Relaxed structures: R-3m Bi4Te3(10-11) on Fm-3m AgBr(100)

2 cells of Bi4Te3(10-11) on 8 of AgBr(100), with [1-210] along [01-3]; the film is strained by +3.4% and +0.2% in the plane and −0.9% along its normal. The learned potential PET-MAD placed the film on the substrate, for up to three pairs of terminations. DFT then relaxed up to 6 Å on each side of the interface, with the rest of the substrate held and the rest of the film rigid, and the same atoms of each slab alone.

The interface (64 Ag, 48 Bi, 64 Br and 36 Te atoms), relaxed in r2SCAN+rVV10:
212
Lattice="4.0586 8.1172 0 -12.1758 8.1172 0 0 0 60.48" pbc="T T F"
Br -0.004 0.018 7.593
Br -4.062 4.076 7.593
Br -0.004 4.076 7.593
Br -8.121 8.135 7.593
Br -4.062 8.135 7.593
Br -0.004 8.135 7.593
Br -8.121 12.193 7.593
Br -4.062 12.193 7.593
Ag -2.031 2.046 7.892
Ag -6.089 6.104 7.892
Ag -2.031 6.104 7.892
Ag 2.028 6.104 7.892
Ag -10.148 10.163 7.892
Ag -6.089 10.163 7.892
Ag -2.031 10.163 7.892
Ag -6.089 14.221 7.892
Ag 0.006 0.01 10.452
Ag -4.052 4.068 10.452
Ag 0.006 4.068 10.452
Ag -8.111 8.127 10.452
Ag -4.052 8.127 10.452
Ag 0.006 8.127 10.452
Ag -8.111 12.185 10.452
Ag -4.052 12.185 10.452
Br -2.023 2.041 10.666
Br -6.082 6.1 10.666
Br -2.023 6.1 10.666
Br 2.035 6.1 10.666
Br -10.14 10.158 10.666
Br -6.082 10.158 10.666
Br -2.023 10.158 10.666
Br -6.082 14.217 10.666
Br 0 0 13.484
Ag -2.029 2.029 13.484
Br -4.059 4.059 13.484
Br 0 4.059 13.484
Ag -6.088 6.088 13.484
Ag -2.029 6.088 13.484
Ag 2.029 6.088 13.484
Br -8.117 8.117 13.484
Br -4.059 8.117 13.484
Br 0 8.117 13.484
Ag -10.147 10.146 13.484
Ag -6.088 10.146 13.484
Ag -2.029 10.146 13.484
Br -8.117 12.176 13.484
Br -4.059 12.176 13.484
Ag -6.088 14.205 13.484
Ag 0 0 16.354
Br -2.029 2.029 16.354
Ag -4.059 4.059 16.354
Ag 0 4.059 16.354
Br -6.088 6.088 16.354
Br -2.029 6.088 16.354
Br 2.029 6.088 16.354
Ag -8.117 8.117 16.354
Ag -4.059 8.117 16.354
Ag 0 8.117 16.354
Br -10.147 10.146 16.354
Br -6.088 10.146 16.354
Br -2.029 10.146 16.354
Ag -8.117 12.176 16.354
Ag -4.059 12.176 16.354
Br -6.088 14.205 16.354
Br 0 0 19.224
Ag -2.029 2.029 19.224
Br -4.059 4.059 19.224
Br 0 4.059 19.224
Ag -6.088 6.088 19.224
Ag -2.029 6.088 19.224
Ag 2.029 6.088 19.224
Br -8.117 8.117 19.224
Br -4.059 8.117 19.224
Br 0 8.117 19.224
Ag -10.147 10.146 19.224
Ag -6.088 10.146 19.224
Ag -2.029 10.146 19.224
Br -8.117 12.176 19.224
Br -4.059 12.176 19.224
Ag -6.088 14.205 19.224
Ag 0 0 22.094
Br -2.029 2.029 22.094
Ag -4.059 4.059 22.094
Ag 0 4.059 22.094
Br -6.088 6.088 22.094
Br -2.029 6.088 22.094
Br 2.029 6.088 22.094
Ag -8.117 8.117 22.094
Ag -4.059 8.117 22.094
Ag 0 8.117 22.094
Br -10.147 10.146 22.094
Br -6.088 10.146 22.094
Br -2.029 10.146 22.094
Ag -8.117 12.176 22.094
Ag -4.059 12.176 22.094
Br -6.088 14.205 22.094
Ag -2.062 6.14 24.801
Ag -1.874 1.986 24.895
Br -8.106 8.078 24.931
Br 0.053 8.16 24.898
Br -4.183 8.276 24.857
Br -4.069 12.191 24.947
Br -8.007 16.088 24.908
Br -4.022 4.034 25.044
Br 0.017 4.107 25.015
Ag -2.029 10.145 24.969
Ag -6.044 6.068 25.054
Ag 2.096 6.093 25.115
Ag -10.191 10.115 25.081
Br -8.115 12.103 25.063
Ag -6.068 14.14 25.079
Ag -6.169 10.179 25.155
Br -2.301 6.622 27.448
Br -1.587 1.56 27.627
Ag 0.087 8.209 27.626
Ag -4.242 8.405 27.715
Ag -3.761 4.075 27.837
Ag -8.045 8.123 27.765
Br -1.995 10.468 27.821
Ag -4.07 12.267 27.788
Ag -0.326 4.149 27.861
Br -6.18 6.202 27.936
Br -9.938 9.994 27.934
Br 1.876 5.766 27.962
Br -6.15 14.06 28.075
Ag -8.182 12.125 28.155
Br -5.997 10.258 28.302
Ag -7.947 16.015 28.414
Te -2.098 4.004 30.085
Te 0.024 8.014 30.361
Bi -2.696 6.828 30.72
Bi -0.807 10.814 30.831
Bi -10.884 8.268 31.184
Bi -8.779 12.263 31.213
Te -3.709 9.929 31.743
Te -5.754 5.825 31.769
Bi 0.704 2.992 32.119
Bi 2.78 6.991 32.167
Bi -6.576 8.704 32.861
Bi -4.417 12.773 32.861
Te -1.613 6.327 33.45
Te 0.448 10.403 33.509
Te -7.21 11.597 33.827
Te -9.228 7.56 33.872
Bi -4.248 5.132 34.405
Bi -2.215 9.179 34.418
Bi -10.799 10.72 35.117
Bi -8.756 14.763 35.175
Te -5.082 8.112 35.56
Te -3.053 12.171 35.56
Bi -1.303 1.393 36.107
Bi 0.727 5.451 36.107
Bi -8.025 6.948 36.633
Bi -5.996 11.006 36.633
Te -2.874 4.528 37.19
Te -0.845 8.586 37.19
Te -8.626 9.803 37.736
Te -6.597 13.862 37.736
Bi -3.481 7.37 38.287
Bi -1.452 11.428 38.287
Bi -0.06 0.767 38.819
Bi 1.97 4.825 38.819
Te -6.418 6.231 39.367
Te -4.388 10.289 39.367
Bi -0.609 3.57 39.913
Bi 1.421 7.629 39.913
Bi -7.331 9.125 40.44
Bi -5.302 13.184 40.44
Te -2.18 6.705 40.996
Te -0.151 10.764 40.996
Te -9.962 7.922 41.542
Te -7.932 11.98 41.542
Bi -4.817 5.488 42.093
Bi -2.787 9.547 42.093
Bi 0.634 2.944 42.625
Bi 2.663 7.003 42.625
Te -5.724 8.408 43.173
Te -3.694 12.467 43.173
Bi -1.944 1.689 43.719
Bi 0.085 5.747 43.719
Bi -8.666 7.244 44.246
Bi -6.637 11.302 44.246
Te -3.516 4.824 44.803
Te -1.486 8.882 44.803
Te -9.268 10.099 45.349
Te -7.238 14.158 45.349
Bi -4.123 7.666 45.9
Bi -2.093 11.724 45.9
Bi -0.701 1.063 46.431
Bi 1.328 5.121 46.431
Te -7.059 6.527 46.979
Te -5.03 10.585 46.979
Bi -1.308 3.905 47.38
Bi 0.721 7.963 47.38
Bi -7.897 9.484 48.142
Bi -5.867 13.543 48.142
Te -2.81 7.033 48.639
Te -0.781 11.091 48.639
Te -10.586 8.298 49.114
Te -8.557 12.357 49.114
Bi -5.655 5.868 49.691
Bi -3.626 9.927 49.691
Bi -0.38 3.452 50.252
Bi 1.65 7.511 50.252
Te -6.303 8.757 50.743
Te -4.273 12.815 50.743
Bi -3.091 2.273 51.043
Bi -1.062 6.332 51.043
Bi -9.557 7.813 51.87
Bi -7.528 11.872 51.87
Te -9.975 10.57 52.877
Te -7.946 14.628 52.877

The strained slab of R-3m Bi4Te3(10-11) alone (48 Bi and 36 Te atoms), relaxed in r2SCAN+rVV10:
84
Lattice="4.0586 8.1172 0 -12.1758 8.1172 0 0 0 38.4" pbc="T T F"
Te -2.087 4.008 7.6
Te -0.057 8.066 7.6
Bi -2.518 6.773 8.605
Bi -0.489 10.831 8.605
Bi -10.995 8.249 9.341
Bi -8.966 12.307 9.341
Te -5.703 5.789 9.695
Te -3.673 9.847 9.695
Bi 0.547 2.987 10.207
Bi 2.577 7.045 10.207
Bi -6.38 8.693 10.802
Bi -4.351 12.751 10.802
Te -1.453 6.259 11.334
Te 0.576 10.317 11.334
Te -9.22 7.521 11.753
Te -7.191 11.579 11.753
Bi -4.133 5.063 12.301
Bi -2.103 9.122 12.301
Bi -10.719 10.65 13.091
Bi -8.69 14.708 13.091
Te -4.988 8.046 13.488
Te -2.959 12.105 13.488
Bi -1.208 1.327 14.034
Bi 0.821 5.386 14.034
Bi -7.931 6.882 14.561
Bi -5.901 10.941 14.561
Te -2.78 4.462 15.117
Te -0.75 8.521 15.117
Te -8.532 9.738 15.663
Te -6.502 13.796 15.663
Bi -3.387 7.304 16.214
Bi -1.357 11.363 16.214
Bi 0.035 0.701 16.746
Bi 2.064 4.76 16.746
Te -6.323 6.165 17.294
Te -4.294 10.224 17.294
Bi -0.514 3.505 17.84
Bi 1.515 7.563 17.84
Bi -7.237 9.059 18.367
Bi -5.207 13.118 18.367
Te -2.086 6.639 18.924
Te -0.057 10.698 18.924
Te -9.867 7.856 19.47
Te -7.838 11.915 19.47
Bi -4.722 5.423 20.021
Bi -2.693 9.481 20.021
Bi 0.729 2.879 20.552
Bi 2.758 6.937 20.552
Te -5.629 8.342 21.1
Te -3.6 12.401 21.1
Bi -1.85 1.623 21.647
Bi 0.18 5.682 21.647
Bi -8.572 7.178 22.173
Bi -6.543 11.237 22.173
Te -3.421 4.758 22.73
Te -1.392 8.817 22.73
Te -9.173 10.034 23.276
Te -7.144 14.092 23.276
Bi -4.028 7.6 23.827
Bi -1.999 11.659 23.827
Bi -0.607 0.997 24.359
Bi 1.423 5.056 24.359
Te -6.965 6.461 24.907
Te -4.935 10.52 24.907
Bi -1.214 3.839 25.308
Bi 0.815 7.898 25.308
Bi -7.802 9.419 26.069
Bi -5.773 13.477 26.069
Te -2.716 6.967 26.566
Te -0.686 11.026 26.566
Te -10.492 8.233 27.041
Te -8.463 12.291 27.041
Bi -5.561 5.803 27.618
Bi -3.532 9.861 27.618
Bi -0.285 3.387 28.179
Bi 1.744 7.445 28.179
Te -6.208 8.691 28.67
Te -4.179 12.75 28.67
Bi -2.997 2.208 28.971
Bi -0.967 6.266 28.971
Bi -9.463 7.748 29.797
Bi -7.433 11.806 29.797
Te -9.881 10.504 30.805
Te -7.852 14.563 30.805
